Relaxed point defects in Ba3B2N4 (P212121)

Each is one defect in a periodic cell, named by the atoms that it adds and removes. Nearby atoms may have rearranged, and its site needn't be the most stable one. Unless it was free, the lattice is the bulk crystal's, which may come from another functional.

B in place of one N atom (B25Ba36N47, charge -1, atomic moments summing to 0.5 μB), loosely relaxed in r2SCAN+rVV10:
108
Lattice="0 -11.0139 0 -12.7008 0 0 0 0 -14.727" pbc="T T T"
N -4.53 -1.117 -14.654
N -0.299 -1.119 -14.682
N -8.76 -1.117 -14.648
B -12.277 -0.022 -14.443
B -8.038 -0.018 -14.418
B -3.819 -0.01 -14.428
N -11.761 -9.814 -14.209
N -7.522 -9.808 -14.19
N -3.311 -9.796 -14.202
Ba -11.728 -7.236 -13.373
Ba -3.255 -7.21 -13.351
Ba -7.502 -7.23 -13.341
Ba -8.866 -3.468 -13.046
Ba -4.614 -3.453 -13.025
Ba -0.394 -3.452 -13.045
Ba -1.463 -10.637 -12.26
Ba -9.92 -10.635 -12.236
Ba -5.677 -10.604 -12.211
N -0.66 -5.878 -11.611
N -9.104 -5.888 -11.546
N -4.86 -5.862 -11.543
B -9.603 -7.089 -11.224
B -5.356 -7.061 -11.211
B -1.129 -7.08 -11.244
N -10.904 -2.748 -11.215
N -6.714 -2.71 -11.198
N -2.482 -2.7 -11.214
N -10.206 -8.254 -10.968
N -1.727 -8.248 -10.984
N -5.965 -8.22 -10.935
B -11.549 -1.614 -10.928
B -7.322 -1.561 -10.888
B -3.094 -1.559 -10.887
N -12.052 -0.413 -10.617
N -7.802 -0.362 -10.527
N -3.569 -0.36 -10.514
Ba -11.249 -5.116 -9.852
Ba -7.001 -5.084 -9.865
Ba -2.724 -5.093 -9.827
Ba -12.286 -9.026 -9.107
Ba -3.804 -8.905 -9.053
Ba -8.075 -8.924 -9.047
Ba -9.435 -1.711 -8.747
Ba -5.196 -1.686 -8.729
Ba -1.007 -1.572 -8.727
N -9.333 -4.267 -7.935
N -5.185 -4.254 -7.894
N -1.09 -4.014 -7.831
B -8.868 -5.505 -7.666
B -4.681 -5.483 -7.665
B -0.614 -5.253 -7.645
B -12.385 -6.511 -7.456
N -10.188 -9.931 -7.35
N -8.146 -6.598 -7.4
N -3.99 -6.599 -7.433
N -6.072 -9.896 -7.294
N -1.858 -9.908 -7.29
B -10.956 -10.991 -7.091
B -6.776 -11.005 -7.052
B -2.605 -10.982 -7.022
N -11.527 -1.174 -6.863
N -7.269 -1.223 -6.813
N -3.13 -1.183 -6.783
Ba -11.527 -3.778 -5.98
Ba -7.312 -3.806 -5.991
Ba -3.116 -3.768 -5.964
Ba -10.128 -7.64 -5.658
Ba -5.943 -7.58 -5.681
Ba -1.726 -7.531 -5.719
Ba -9.122 -0.45 -4.864
Ba -0.656 -0.408 -4.872
Ba -4.914 -0.416 -4.827
N -9.915 -5.157 -4.173
N -5.702 -5.148 -4.179
N -1.521 -5.107 -4.131
N -12.344 -8.33 -3.78
N -3.879 -8.329 -3.807
B -9.429 -3.956 -3.833
B -5.225 -3.948 -3.821
B -0.994 -3.917 -3.821
N -8.04 -8.305 -3.744
B -11.715 -9.475 -3.507
B -7.475 -9.485 -3.478
B -3.252 -9.473 -3.517
N -8.819 -2.802 -3.539
N -4.628 -2.791 -3.516
N -0.358 -2.773 -3.543
N -11.205 -10.672 -3.181
N -2.763 -10.67 -3.162
N -7.025 -10.699 -3.135
Ba -12.054 -5.937 -2.556
Ba -7.803 -5.92 -2.488
Ba -3.581 -5.95 -2.504
Ba -10.986 -2.09 -1.698
Ba -6.752 -2.096 -1.66
Ba -2.511 -2.086 -1.69
Ba -9.615 -9.331 -1.366
Ba -5.373 -9.314 -1.368
Ba -1.153 -9.322 -1.389
N -1.184 -6.742 -0.558
N -9.653 -6.749 -0.533
N -5.416 -6.749 -0.516
B -10.173 -5.524 -0.315
B -5.927 -5.524 -0.285
B -1.693 -5.517 -0.316
N -10.885 -4.419 -0.084
N -2.41 -4.419 -0.066
N -6.646 -4.424 -0.048
